Relaxed point defects in Ag4TeO5 (C2/c)

Each is one defect in a periodic cell, named by the atoms that it adds and removes. Nearby atoms may have rearranged, and its site needn't be the most stable one. Unless it was free, the lattice is the bulk crystal's, which may come from another functional.

Pd in place of one Ag atom (Ag47O60PdTe12, charge +1), loosely relaxed in r2SCAN:
120
Lattice="-2.9653 0 10.9434 8.0246 -9.3643 -0.0112 8.0246 9.3643 -0.0112" pbc="T T T"
Te 5.645 -1.439 0.073
Te 13.754 1.716 0.11
Te 5.527 4.756 0.107
Ag 9.068 4.609 0.239
Ag 9.06 -1.719 0.321
Ag 12.053 -1.567 0.346
Ag 4.082 -4.613 0.435
O 3.95 -0.635 0.85
O 1.166 -0.434 0.778
O 12.003 2.434 0.918
O 2.514 2.579 0.865
O 9.221 2.267 1.022
O 11.809 -4.242 1.127
O 6.803 -0.361 1.112
O 5.698 3.156 1.133
O 9.131 -4.263 1.169
O 10.685 -0.018 1.197
O 6.727 -6.532 1.272
O 2.373 -2.855 1.31
O 6.686 5.707 1.266
O 5.647 -2.841 1.385
O 13.74 0.273 1.363
Ag 2.665 0.716 2.477
Ag 10.547 -2.718 2.602
Ag 10.533 3.685 2.569
Ag 5.849 0.779 2.697
Ag 8.745 0.847 2.708
Ag 7.269 3.561 2.673
Ag 5.804 7.005 2.726
Ag 8.694 7.335 2.659
Ag 7.325 -8.831 2.808
Ag 5.775 -5.38 2.78
Ag 7.295 -2.637 2.79
Ag 3.934 3.443 2.849
Ag 8.674 -5.467 2.858
Ag 3.972 -2.397 2.99
Ag 12.019 0.725 3.035
O 7.777 -0.433 4.21
O 0.968 0.293 4.216
O 8.804 3.349 4.237
O 7.781 5.909 4.159
O 8.827 -2.965 4.331
O 13.368 -0.983 4.329
O 3.949 -0.062 4.313
O 7.807 -6.614 4.412
O 5.392 -4.067 4.449
O 2.618 -3.956 4.402
O 10.62 -0.859 4.403
O 5.477 2.173 4.365
O 11.931 2.986 4.428
O 11.881 -3.305 4.494
O 2.699 2.423 4.564
Ag 5.605 4.608 5.002
Ag 5.677 -7.862 5.211
Ag 5.613 -1.709 5.195
Ag 2.553 -1.534 5.303
Te 8.899 4.926 5.323
Te 8.928 -1.367 5.384
Ag 10.468 1.603 5.424
Te 12.084 -1.708 5.541
Te 4.185 1.402 5.545
Te 1.003 1.745 5.472
Ag 7.439 8.009 5.534
Te 4.055 -4.824 5.581
Ag 7.449 1.756 5.826
Ag 2.487 4.722 5.797
Ag 7.445 -4.549 5.865
O 1.096 -2.894 6.464
O 9.095 0.198 6.498
O 2.497 0.842 6.522
O -0.317 0.876 6.534
O 10.346 4.015 6.483
O 7.566 4.213 6.487
O 10.395 -2.196 6.56
O 7.638 -2.122 6.589
O 12.196 -0.112 6.624
O 5.33 0.348 6.621
O 4.116 -3.266 6.697
O 4.374 2.931 6.688
O 1.093 3.195 6.735
O 5.228 6.755 6.743
O 5.199 -5.772 6.755
Ag 1.255 -0.917 7.795
Ag 4.116 -7.324 8.013
Ag 9.139 2.659 7.999
Ag 7.077 -7.058 8.118
Ag 9.012 -3.589 8.103
Ag 5.853 8.868 8.063
Ag 5.702 -3.646 8.198
Ag 4.361 -0.904 8.18
Ag 5.889 2.666 8.207
Ag 4.307 5.504 8.215
Ag 7.21 5.531 8.191
Ag 7.239 -0.818 8.254
Ag 2.374 -3.689 8.398
Ag 10.435 -0.489 8.352
Ag 2.732 2.619 8.356
O -0.403 -0.369 9.371
O 2.601 -0.118 9.625
O 7.498 2.893 9.642
O 10.738 3.074 9.714
O 7.215 -3.528 9.754
O 6.409 0.384 9.806
O 3.893 4.136 9.835
O 6.305 6.647 9.836
O 6.072 -6.062 9.882
O 1.072 3.868 9.901
O 10.282 -2.999 10.032
O 4.022 -2.347 9.997
O 9.342 0.745 9.999
O 1.173 -2.527 10.117
O 12.257 0.836 10.087
Ag 1.074 1.473 10.242
Ag 4.102 7.813 10.517
Ag 4.023 -4.571 10.615
Ag 4.179 1.627 10.593
Te -0.52 -1.591 10.817
Pd 6.041 -7.825 10.896
Te 7.401 -5.025 10.898
Te 7.584 1.426 10.871

Pd in place of one Ag atom (Ag47O60PdTe12, charge +3), loosely relaxed in r2SCAN:
120
Lattice="-2.9653 0 10.9434 8.0246 -9.3643 -0.0112 8.0246 9.3643 -0.0112" pbc="T T T"
Te 5.586 -1.188 0.13
Te 13.614 1.741 0.092
Ag 8.856 -8.005 0.312
Ag 4.104 -4.561 0.299
Te 5.643 4.807 0.25
Ag 8.96 -1.781 0.42
Ag 9.114 4.61 0.442
O 0.944 -0.959 0.751
O 3.753 -0.383 0.792
O 9.1 -4.262 0.913
O 10.627 -0.269 0.862
O 11.829 -4.059 0.978
O 2.676 2.732 1.042
O 2.684 -2.994 1.123
O 13.745 0.105 1.099
O 9.196 2.088 1.111
O 11.913 2.176 1.073
O 6.728 -0.142 1.2
O 6.641 6.065 1.225
O 6.752 -6.76 1.321
O 5.585 -2.63 1.362
O 5.738 3.446 1.567
Ag 2.442 0.399 2.544
Ag 10.764 3.562 2.545
Ag 7.3 -8.967 2.639
Ag 8.755 7.054 2.566
Ag 5.827 -5.415 2.704
Ag 8.708 -5.441 2.675
Ag 10.675 -2.911 2.669
Ag 12.04 0.126 2.721
Ag 8.759 0.645 2.657
Ag 7.285 -2.641 2.765
Ag 5.843 0.964 2.798
Ag 7.497 3.39 2.81
Ag 5.883 7.049 2.93
Ag 3.929 -2.327 3.012
Ag 3.832 3.658 2.973
O 7.943 5.484 3.884
O 7.781 -0.552 4.143
O 7.832 -6.597 4.241
O 0.85 0.227 4.174
O 2.701 -4.064 4.342
O 8.924 -3.02 4.288
O 3.981 -0.091 4.335
O 9.075 3.049 4.322
O 5.428 -4.105 4.37
O 10.688 -0.909 4.38
O 13.499 -0.963 4.546
O 5.468 2.212 4.51
O 2.672 2.336 4.482
O 11.984 2.907 4.527
O 4.018 6.091 4.673
Ag 5.716 -7.887 4.853
Ag 5.661 4.593 5.091
Ag 5.623 -1.688 5.212
Ag 2.466 -1.525 5.285
Te 8.952 -1.411 5.344
Te 9.027 4.759 5.253
Ag 10.56 1.566 5.45
Te 0.944 1.741 5.36
Te 4.136 -4.821 5.57
Te 4.116 1.387 5.572
Ag 7.469 -4.546 5.696
Te 12.089 -1.631 5.654
Ag 2.601 4.648 5.666
Ag 7.443 7.896 5.8
Ag 7.363 1.652 6.055
O 1.044 -2.972 6.272
O 9.129 0.23 6.37
O 2.387 0.794 6.45
O -0.41 0.912 6.416
O 7.619 4.08 6.357
O 7.663 -2.126 6.547
O 10.43 4.033 6.524
O 4.163 -3.213 6.628
O 10.385 -2.162 6.577
O 12.044 0.085 6.576
O 1.073 3.218 6.598
O 5.252 0.358 6.678
O 5.306 -5.682 6.772
O 4.212 2.901 6.755
O 5.139 7.016 7.046
Ag 9.143 -3.899 7.906
Ag 1.229 -0.54 7.952
Ag 7.195 5.441 7.974
Ag 7.237 -7.206 8.116
Ag 5.804 -3.593 8.149
Ag 13.615 -0.263 8.093
Ag 4.378 -0.799 8.246
Ag 7.261 -0.818 8.21
Ag 9.072 3.002 8.184
Ag 4.325 -6.879 8.258
Ag 2.421 -3.339 8.26
Ag 5.789 2.728 8.275
Ag 4.324 5.432 8.347
Ag 10.346 -0.431 8.356
Ag 2.615 2.724 8.385
O -0.677 -0.333 9.357
O 7.493 -3.605 9.562
O 6.335 0.519 9.597
O 6.355 -6.095 9.712
O 6.443 6.41 9.691
O 10.395 -3.252 9.796
O 9.198 0.951 9.831
O 11.915 1.038 9.792
O 7.365 3.02 9.806
O 1.253 -2.189 9.943
O 2.375 0.388 9.885
O 3.98 -1.98 10.006
O 2.46 -5.97 10.055
O 1.3 3.504 10.136
O 4.11 4.075 10.171
Ag 4.128 -4.46 10.495
Ag 3.962 7.872 10.474
Ag 8.986 -1.679 10.626
Ag 4.231 1.754 10.588
Te -0.588 -1.693 10.675
Te 7.495 -5.053 10.789
Te 7.498 1.383 10.812
Pd 1.044 1.56 10.936

Pd in place of one Ag atom (Ag47O60PdTe12, charge +2, atomic moments summing to 1 μB), loosely relaxed in r2SCAN:
120
Lattice="-2.9653 0 10.9434 8.0246 -9.3643 -0.0112 8.0246 9.3643 -0.0112" pbc="T T T"
Te 5.546 -1.173 0.013
Pd 4.012 1.559 -0.006
Ag 4.042 -4.598 0.051
Ag 8.936 -1.786 0.139
Te 13.616 1.786 0.074
Te 5.683 4.783 0.176
Ag 9.091 4.511 0.315
Ag 8.834 -7.964 0.497
O 3.793 -0.384 0.823
O 11.939 -4.125 1.044
O 1.006 -0.963 0.973
O 9.147 2.123 1.029
O 11.892 2.306 0.995
O 9.233 -4.257 1.118
O 2.704 -3.061 1.089
O 6.761 -0.195 1.075
O 10.664 -0.185 1.071
O 2.737 2.69 1.112
O 6.717 -6.535 1.202
O 5.595 -2.658 1.211
O 13.745 0.261 1.23
O 6.759 5.964 1.17
O 5.879 3.34 1.391
Ag 10.566 -2.517 2.407
Ag 10.699 3.692 2.541
Ag 7.26 -2.569 2.622
Ag 2.446 0.246 2.67
Ag 8.729 0.814 2.695
Ag 5.852 0.919 2.674
Ag 8.764 6.977 2.654
Ag 5.831 7.111 2.727
Ag 7.264 -8.921 2.789
Ag 8.704 -5.485 2.806
Ag 5.805 -5.35 2.751
Ag 7.461 3.612 2.796
Ag 12.006 0.595 2.918
Ag 3.957 -2.49 2.974
Ag 3.974 3.685 2.97
O 8.824 -2.915 4.113
O 7.767 -6.791 4.228
O 7.763 -0.401 4.181
O 11.947 -3.224 4.262
O 0.837 0.082 4.337
O 9.028 3.351 4.251
O 7.886 5.859 4.293
O 13.415 -0.92 4.397
O 10.626 -0.821 4.372
O 3.987 -0.132 4.43
O 2.613 2.247 4.399
O 5.41 2.224 4.35
O 12.02 3.022 4.415
O 5.485 -4.05 4.475
O 2.727 -3.885 4.532
Ag 5.672 4.636 5.116
Ag 5.602 -7.937 5.194
Ag 5.616 -1.632 5.153
Ag 10.482 -4.681 5.263
Te 8.922 -1.405 5.298
Te 0.941 1.676 5.404
Te 9.038 4.869 5.426
Te 12.074 -1.743 5.477
Te 4.12 1.451 5.524
Ag 10.556 1.564 5.451
Te 4.165 -4.835 5.62
Ag 2.608 -1.558 5.669
Ag 7.485 1.699 5.721
Ag 7.471 -4.602 5.765
Ag 7.419 7.859 5.793
O 10.362 -2.349 6.39
O 7.601 -2.189 6.443
O 9.092 0.106 6.488
O 2.446 0.881 6.528
O 1.073 3.257 6.502
O 10.484 3.944 6.531
O 7.695 4.042 6.501
O 12.089 -0.221 6.648
O -0.351 0.9 6.575
O 4.225 3.046 6.589
O 5.202 6.635 6.625
O 5.323 -5.839 6.736
O 1.136 -3.018 6.659
O 5.317 0.555 6.691
O 4.262 -3.326 6.808
Ag 9.139 -3.752 7.945
Ag 1.084 -0.564 7.96
Ag 9.101 2.535 7.992
Ag 4.382 -0.752 8.113
Ag 5.822 2.677 8.131
Ag 5.627 8.876 8.118
Ag 7.231 -7.161 8.244
Ag 4.354 -7.048 8.226
Ag 7.283 -0.89 8.168
Ag 7.253 5.374 8.185
Ag 5.827 -3.67 8.297
Ag 2.617 2.872 8.259
Ag 4.32 5.512 8.262
Ag 10.418 -0.56 8.361
Ag 2.517 -3.725 8.511
O -0.818 -0.227 9.536
O 7.492 -3.588 9.706
O 6.37 0.288 9.719
O 7.369 2.856 9.678
O 6.322 -6.048 9.845
O 10.379 -3.181 9.836
O 3.851 -1.982 9.798
O 2.32 0.431 9.82
O 10.446 3.304 9.84
O 6.326 6.51 9.752
O 1.145 -2.122 9.876
O 9.22 0.811 9.915
O 11.965 0.997 9.878
O 4.049 4.082 9.951
O 1.264 3.503 10.107
Ag 4.252 1.718 10.421
Ag 3.994 7.963 10.594
Ag 4.152 -4.462 10.772
Te -0.625 -1.668 10.754
Te 7.496 1.332 10.835
Te 7.538 -5.071 10.907
Ag 9.049 -1.644 10.88

One interstitial H atom (Ag48HO60Te12, charge +1), loosely relaxed in r2SCAN:
121
Lattice="-2.9653 0 10.9434 8.0246 -9.3643 -0.0112 8.0246 9.3643 -0.0112" pbc="T T T"
Ag 4.017 -4.671 0.091
Te 5.583 -1.345 0.081
Te 5.596 4.844 0.084
Ag 8.95 -1.593 0.2
Te 13.679 1.668 0.237
Ag 9.107 -7.921 0.307
Ag 8.929 4.567 0.349
Ag 4.132 1.628 0.384
O 9.085 -3.902 0.828
O 11.887 -3.825 0.89
O 10.609 -0.186 0.872
O 3.862 -0.76 0.988
O 9.163 2.174 1.023
O 2.636 -3.213 1.143
O 1.094 -0.975 1.053
O 11.932 2.187 1.118
O 6.752 5.901 1.141
O 6.735 -0.331 1.203
O 13.638 -0.01 1.156
O 2.49 3.175 1.23
O 5.656 -2.821 1.308
O 5.611 3.412 1.363
O 6.728 -6.877 1.574
Ag 5.788 -5.084 2.541
Ag 10.644 -2.475 2.465
Ag 10.635 3.787 2.467
Ag 15.237 0.004 2.645
Ag 2.591 0.492 2.555
Ag 8.75 0.818 2.674
Ag 7.273 3.568 2.74
Ag 8.779 6.896 2.671
Ag 7.27 -2.436 2.757
Ag 11.933 0.343 2.82
Ag 5.829 0.835 2.765
Ag 5.797 6.835 2.83
Ag 8.929 -4.96 2.851
Ag 3.936 -2.419 3.018
Ag 3.917 3.862 3.012
H 7.476 -7.061 3.196
O 7.83 -6.615 4.008
O 0.79 0.148 4.129
O 8.904 3.347 4.141
O 8.887 -2.881 4.219
O 7.847 -0.378 4.217
O 12.068 3.086 4.234
O 7.82 5.864 4.315
O 11.927 -3.294 4.377
O 13.496 -1.059 4.446
O 2.596 2.219 4.37
O 5.378 2.157 4.431
O 5.462 -3.97 4.518
O 2.664 -3.906 4.508
O 10.728 -0.842 4.451
O 3.889 -0.193 4.463
Ag 10.461 1.59 5.042
Ag 13.412 1.351 5.112
Ag 5.639 4.506 5.193
Ag 5.591 -1.665 5.266
Te 0.893 1.652 5.268
Te 8.991 -1.351 5.379
Te 8.976 4.81 5.381
Ag 2.506 4.653 5.458
Te 4.126 -4.877 5.551
Te 12.154 -1.796 5.58
Te 4.059 1.377 5.558
Ag 7.405 -4.47 5.821
Ag 2.546 -1.604 5.775
Ag 7.43 1.64 5.929
Ag 7.49 7.858 5.911
O 8.98 -6.118 6.308
O -0.516 0.971 6.346
O 10.421 3.801 6.396
O 10.424 -2.287 6.496
O 7.667 -2.107 6.525
O 9.19 0.201 6.483
O 2.282 0.83 6.463
O 7.654 3.971 6.487
O 5.238 -5.938 6.654
O 1.094 -3.116 6.668
O 12.289 -0.256 6.711
O 5.215 0.438 6.724
O 4.069 2.921 6.694
O 5.26 6.532 6.696
O 4.127 -3.427 6.816
Ag 9.198 -3.802 7.898
Ag 7.25 -7.051 8.083
Ag 1.026 -0.415 8.069
Ag 9.282 2.718 8.12
Ag 5.785 -3.59 8.186
Ag 4.341 -0.834 8.225
Ag 7.247 -0.77 8.185
Ag 5.792 2.658 8.208
Ag 4.371 5.317 8.249
Ag 7.278 5.356 8.207
Ag 5.806 8.893 8.21
Ag 4.339 -6.996 8.32
Ag 10.579 -0.306 8.321
Ag 2.343 2.655 8.331
Ag 2.454 -3.796 8.504
O 7.49 -3.432 9.493
O 6.367 0.606 9.568
O 6.39 -5.941 9.721
O 10.549 -3.12 9.706
O -0.67 -0.217 9.697
O 7.513 3.049 9.749
O 6.345 6.578 9.75
O 2.453 0.161 9.849
O 1.172 -2.29 9.934
O 3.944 -2.163 9.919
O 9.274 0.936 9.888
O 12.073 0.999 10.016
O 1.197 3.812 10.01
O 3.963 3.959 9.972
O 2.588 -6.076 10.15
Ag 9.054 -1.551 10.486
Ag 4.144 1.65 10.524
Ag 4.113 7.898 10.48
Ag 4.155 -4.56 10.72
Te 7.483 -4.837 10.799
Te 7.529 1.449 10.81
Te -0.55 -1.739 10.857

Sb in place of one Te atom (Ag48O60SbTe11, charge -1), loosely relaxed in r2SCAN:
120
Lattice="-2.9653 0 10.9434 8.0246 -9.3643 -0.0112 8.0246 9.3643 -0.0112" pbc="T T T"
Te 5.555 4.841 0.031
Te 5.657 -1.378 0.107
Te 13.621 1.712 0.057
Ag 8.939 -7.964 0.163
Ag 4.136 -4.653 0.422
Ag 8.939 4.591 0.391
Ag 8.982 -1.684 0.479
O 9.041 -4.081 0.917
O 11.848 -3.918 0.933
O 1.131 -0.884 0.972
O 3.928 -0.737 0.964
O 10.642 -0.17 1.016
O 2.525 3.009 1.041
O 13.727 0.112 1.112
O 11.935 2.228 1.073
O 6.706 5.86 1.138
O 6.781 -6.749 1.232
O 2.623 -3.143 1.249
O 6.788 -0.296 1.174
O 9.161 2.144 1.153
O 5.614 3.345 1.236
O 5.729 -2.827 1.351
Ag 2.581 0.771 2.444
Ag 7.282 -8.902 2.648
Ag 10.615 -2.82 2.634
Ag 10.554 3.651 2.56
Ag 8.731 -5.397 2.657
Ag 7.236 3.581 2.714
Ag 5.786 7.037 2.695
Ag 8.701 7.131 2.69
Ag 5.844 -5.517 2.751
Ag 7.324 -2.665 2.821
Ag 5.875 0.839 2.781
Ag 8.773 0.783 2.817
Ag 12.013 0.464 2.894
Ag 3.938 3.575 2.884
Ag 4.022 -2.32 3.016
O 0.891 0.283 4.061
O 7.743 5.778 4.121
O 4.015 -0.06 4.222
O 8.814 3.269 4.241
O 7.825 -6.459 4.275
O 5.34 -4.07 4.323
O 8.925 -2.974 4.314
O 7.824 -0.472 4.295
O 2.57 -3.973 4.367
O 13.441 -0.975 4.357
O 11.911 2.97 4.432
O 11.985 -3.293 4.508
O 10.685 -0.856 4.458
O 5.563 2.155 4.535
O 2.779 2.385 4.498
Ag 5.698 -7.817 5.029
Ag 5.568 4.507 5.11
Ag 5.673 -1.722 5.212
Ag 2.379 -1.487 5.17
Te 8.887 4.854 5.311
Te 9 -1.415 5.438
Sb 0.969 1.771 5.359
Te 4.04 -4.797 5.511
Te 4.151 1.341 5.55
Te 12.169 -1.704 5.585
Ag 10.549 1.581 5.605
Ag 7.438 -4.57 5.721
Ag 2.617 4.621 5.713
Ag 7.47 8.011 5.671
Ag 7.468 1.64 5.967
O 1.01 -2.944 6.425
O 2.457 0.701 6.398
O -0.432 0.91 6.445
O 10.362 4.03 6.476
O 7.575 4.108 6.487
O 4.11 -3.205 6.586
O 7.712 -2.201 6.605
O 10.481 -2.243 6.564
O 12.269 -0.115 6.649
O 9.143 0.123 6.593
O 5.285 0.249 6.614
O 5.214 -5.686 6.7
O 1.151 3.208 6.717
O 4.243 2.793 6.809
O 5.309 6.743 6.772
Ag 9.096 -3.898 7.912
Ag 1.133 -0.597 7.919
Ag 7.235 -7.094 8.098
Ag 4.316 -7.014 8.134
Ag 5.76 -3.574 8.087
Ag 9.068 2.79 8.099
Ag 4.372 -0.834 8.25
Ag 4.365 5.37 8.18
Ag 7.264 5.443 8.188
Ag 5.844 8.91 8.168
Ag 2.432 -3.419 8.273
Ag 7.269 -0.833 8.27
Ag 5.816 2.638 8.287
Ag 10.55 -0.558 8.411
Ag 2.511 2.312 8.445
O 6.307 -5.895 9.642
O 7.37 -3.367 9.588
O -0.524 -0.305 9.616
O 10.449 -3.053 9.738
O 6.31 0.491 9.706
O 2.53 0.041 9.763
O 11.919 0.98 9.766
O 7.357 3.016 9.829
O 6.393 6.545 9.814
O 9.156 0.906 9.868
O 1.14 3.89 9.91
O 3.925 4.023 9.886
O 1.251 -2.409 10.019
O 4.055 -2.197 9.991
O 10.446 3.312 9.953
Ag 4.114 -4.575 10.391
Ag 4.175 7.863 10.548
Ag 4.103 1.739 10.745
Te 7.433 -4.865 10.769
Ag 9.046 -1.572 10.758
Ag 0.957 1.524 10.756
Te -0.482 -1.748 10.882
Te 7.472 1.412 10.877

Sb in place of one Te atom (Ag48O60SbTe11, charge +1), loosely relaxed in r2SCAN:
120
Lattice="-2.9653 0 10.9434 8.0246 -9.3643 -0.0112 8.0246 9.3643 -0.0112" pbc="T T T"
Te 5.556 -1.429 0.091
Te 13.628 1.778 0.112
Ag 8.964 -1.731 0.199
Ag 12.174 -1.536 0.175
Te 5.648 4.804 0.161
Ag 8.995 -7.904 0.393
Ag 4.056 1.541 0.407
Ag 8.964 4.51 0.355
O 9.059 2.157 0.837
O 11.857 2.406 0.899
O 10.577 6.019 0.878
O 9.166 -4.011 1.013
O 1.066 -1.028 1.029
O 6.678 -6.419 1.146
O 11.946 -3.98 1.057
O 5.64 -3.052 1.122
O 3.836 -0.941 1.058
O 10.642 -0.056 1.167
O 2.527 3.031 1.158
O 6.73 -0.586 1.311
O 5.73 3.266 1.303
O 6.763 5.795 1.323
O 13.697 0.375 1.416
Ag 10.634 -2.353 2.415
Ag 10.645 3.567 2.547
Ag 7.251 -2.708 2.623
Ag 8.71 0.87 2.584
Ag 8.7 -5.358 2.675
Ag 2.556 0.281 2.661
Ag 8.747 6.984 2.686
Ag 7.338 -9 2.816
Ag 3.94 -2.944 2.772
Ag 5.81 0.68 2.774
Ag 7.334 3.537 2.777
Ag 5.843 7.106 2.768
Ag 5.868 -5.478 2.903
Ag 11.952 0.756 3.012
Ag 4.021 3.617 2.95
O 7.837 -6.923 3.828
O 8.889 -2.825 4.047
O 7.859 -0.259 4.199
O 8.99 3.354 4.213
O 11.962 -3.213 4.253
O 0.819 -0.061 4.349
O 2.696 2.135 4.296
O 7.839 5.849 4.271
O 10.702 -0.774 4.44
O 5.436 2.057 4.387
O 12.033 3.041 4.444
O 2.715 -3.869 4.532
O 13.463 -0.946 4.455
O 5.514 -4.07 4.551
O 3.903 -0.25 4.62
Ag 5.617 -1.671 4.925
Ag 10.479 -4.628 5.051
Ag 5.665 4.569 5.073
Ag 5.558 -7.944 5.332
Te 8.951 -1.359 5.274
Sb 0.923 1.71 5.273
Te 9.003 4.871 5.392
Te 12.114 -1.761 5.533
Ag 10.551 1.577 5.468
Te 4.073 1.431 5.574
Te 4.139 -4.811 5.655
Ag 2.464 -1.508 5.749
Ag 7.465 1.712 5.698
Ag 7.447 7.962 5.919
Ag 7.388 -4.528 6.056
O 9.117 -5.895 6.157
O 7.557 -2.141 6.324
O 10.363 -2.381 6.372
O 9.128 0.084 6.549
O -0.436 1.075 6.539
O 4.169 3.105 6.537
O 7.682 4.044 6.492
O 10.443 3.969 6.52
O 1.081 -2.995 6.62
O 2.392 1.001 6.568
O 5.219 6.547 6.629
O 12.174 -0.281 6.749
O 5.249 -5.818 6.806
O 4.215 -3.274 6.8
O 5.233 0.615 6.837
Ag 9.176 2.327 7.886
Ag 7.22 -0.822 8.041
Ag 9.166 -3.417 8.073
Ag 1.069 -0.198 8.122
Ag 5.765 2.716 8.081
Ag 2.347 3.017 8.142
Ag 7.272 -6.965 8.159
Ag 4.297 -0.741 8.202
Ag 7.228 5.377 8.17
Ag 5.782 8.916 8.218
Ag 4.379 -7.125 8.296
Ag 5.807 -3.502 8.296
Ag 4.33 5.418 8.253
Ag 2.47 -3.672 8.427
Ag 10.5 -0.567 8.403
O 7.44 2.738 9.492
O 6.304 6.74 9.564
O 6.384 -5.804 9.718
O 7.509 -3.318 9.699
O 6.402 0.182 9.747
O 10.504 3.145 9.701
O 1.145 -2.221 9.837
O 3.901 -2.125 9.832
O -0.664 -0.123 9.757
O 10.561 -3.028 9.934
O 2.419 0.204 10.034
O 9.278 0.706 9.996
O 1.234 3.871 10.002
O 4.016 4.044 9.966
O 12.056 0.927 10.051
Ag 4.147 1.635 10.36
Ag 4.138 -4.572 10.546
Ag 8.97 4.628 10.556
Ag 4.115 7.921 10.622
Te -0.574 -1.736 10.789
Te 7.5 1.332 10.781
Te 7.542 -4.846 10.864

Sb in place of one Te atom (Ag48O60SbTe11, atomic moments summing to 1 μB), loosely relaxed in r2SCAN:
120
Lattice="-2.9653 0 10.9434 8.0246 -9.3643 -0.0112 8.0246 9.3643 -0.0112" pbc="T T T"
Ag 12.141 -1.553 0.137
Te 5.567 -1.427 0.065
Te 13.638 1.767 0.105
Te 5.648 4.817 0.146
Ag 8.952 -1.71 0.236
Ag 4.036 1.547 0.296
Ag 8.989 -7.894 0.409
Ag 8.976 4.523 0.354
O 9.062 2.169 0.866
O 11.869 2.388 0.914
O 10.587 6.045 0.949
O 9.167 -4.009 1.02
O 11.946 -3.946 1.032
O 1.072 -1.002 1.05
O 3.852 -0.915 1.046
O 6.705 -6.456 1.149
O 5.654 -3.029 1.119
O 2.554 3.042 1.136
O 10.634 -0.059 1.169
O 6.743 -0.548 1.264
O 5.708 3.299 1.31
O 6.759 5.83 1.294
O 13.698 0.354 1.396
Ag 10.635 -2.375 2.434
Ag 10.66 3.635 2.542
Ag 7.259 -2.683 2.626
Ag 2.562 0.367 2.628
Ag 8.723 0.874 2.618
Ag 8.716 -5.361 2.727
Ag 5.813 0.74 2.711
Ag 8.749 7.019 2.726
Ag 5.846 7.134 2.746
Ag 7.328 -8.944 2.832
Ag 3.974 -2.804 2.822
Ag 7.321 3.541 2.769
Ag 5.852 -5.441 2.853
Ag 11.956 0.749 3.01
Ag 3.98 3.66 2.951
O 7.797 -6.89 3.944
O 8.887 -2.821 4.072
O 7.843 -0.267 4.217
O 8.969 3.341 4.212
O 11.956 -3.206 4.275
O 0.835 -0.034 4.342
O 2.687 2.164 4.323
O 7.821 5.833 4.271
O 13.452 -0.928 4.441
O 10.689 -0.769 4.443
O 5.435 2.076 4.363
O 12.031 3.042 4.427
O 5.483 -4.041 4.522
O 2.69 -3.889 4.508
O 3.906 -0.233 4.563
Ag 5.636 -1.629 4.941
Ag 10.477 -4.647 5.129
Ag 5.653 4.581 5.061
Ag 5.589 -7.926 5.312
Te 8.947 -1.353 5.298
Sb 0.93 1.699 5.327
Te 8.987 4.856 5.391
Te 12.118 -1.75 5.532
Ag 10.565 1.579 5.484
Te 4.128 -4.807 5.636
Te 4.086 1.425 5.556
Ag 2.451 -1.52 5.673
Ag 7.445 1.692 5.733
Ag 7.42 -4.546 5.883
Ag 7.43 7.95 5.919
O 9.11 -5.941 6.28
O 10.371 -2.348 6.394
O 7.568 -2.149 6.355
O 7.673 4.035 6.503
O 10.437 3.956 6.514
O 1.079 -3.009 6.608
O 9.124 0.096 6.564
O -0.417 1.015 6.581
O 2.426 0.971 6.581
O 4.204 3.073 6.552
O 5.23 6.574 6.636
O 12.169 -0.265 6.745
O 5.252 -5.802 6.783
O 4.189 -3.277 6.785
O 5.265 0.574 6.779
Ag 9.171 2.342 7.902
Ag 9.172 -3.597 8.017
Ag 7.23 -0.86 8.09
Ag 1.067 -0.343 8.077
Ag 5.78 2.69 8.097
Ag 7.26 -7.014 8.196
Ag 5.822 -3.531 8.248
Ag 4.307 -0.776 8.159
Ag 2.418 2.897 8.205
Ag 4.329 5.416 8.242
Ag 7.234 5.366 8.194
Ag 5.763 8.898 8.225
Ag 4.364 -7.121 8.265
Ag 2.459 -3.707 8.426
Ag 10.469 -0.624 8.415
O 7.44 2.764 9.523
O 6.302 6.696 9.62
O 6.375 -5.802 9.716
O 7.506 -3.32 9.677
O 6.389 0.214 9.747
O 10.502 3.148 9.714
O 1.135 -2.241 9.849
O 3.9 -2.144 9.808
O -0.675 -0.149 9.75
O 10.563 -3.036 9.887
O 2.424 0.183 9.97
O 9.259 0.719 9.993
O 12.047 0.916 10.02
O 1.234 3.891 9.985
O 4.024 4.04 9.972
Ag 4.14 1.631 10.373
Ag 4.158 -4.581 10.536
Ag 8.997 4.649 10.624
Ag 4.101 7.935 10.641
Te -0.578 -1.734 10.816
Te 7.491 1.341 10.798
Te 7.528 -4.832 10.857
